Relaxed structures: Y2Ir3Ga

Superlattices of Y2Ir3Ga and Er2Ir3Ga were built with (10-10) interfaces. Each has n planes of Y and then n of Er, and n was varied. Indices refer to the conventional cell of the ordered crystal (R-3m). Each stands free: its atoms and lattice relaxed, so the two kinds of layer share one in-plane lattice. The two pure crystals are given unstrained, in the same structure.

Y2Ir3Ga (R-3m), relaxed in PBEsol (VASP):
{"group": "R-3m", "cell": {"a": 5.499, "c": 12.034}, "sites": [["Ga", "3a", 0, 0, 0], ["Ir", "9d", 0, 0.5, 0.5], ["Y", "6c", 0, 0, 0.3736]]}

Y2Ir3Ga (R-3m), relaxed in LDA+U (our DFT code):
{"group": "R-3m", "cell": {"a": 5.462, "c": 11.919}, "sites": [["Ga", "3a", 0, 0, 0], ["Ir", "9d", 0, 0.5, 0.5], ["Y", "6c", 0, 0, 0.3738]]}

Er2Ir3Ga (R-3m), spin-polarized, relaxed in r2SCAN (our DFT code):
{"group": "R-3m", "cell": {"a": 5.518, "c": 11.966}, "sites": [["Er", "6c", 0, 0, 0.3733], ["Ga", "3a", 0, 0, 0], ["Ir", "9d", 0, 0.5, 0.5]]}
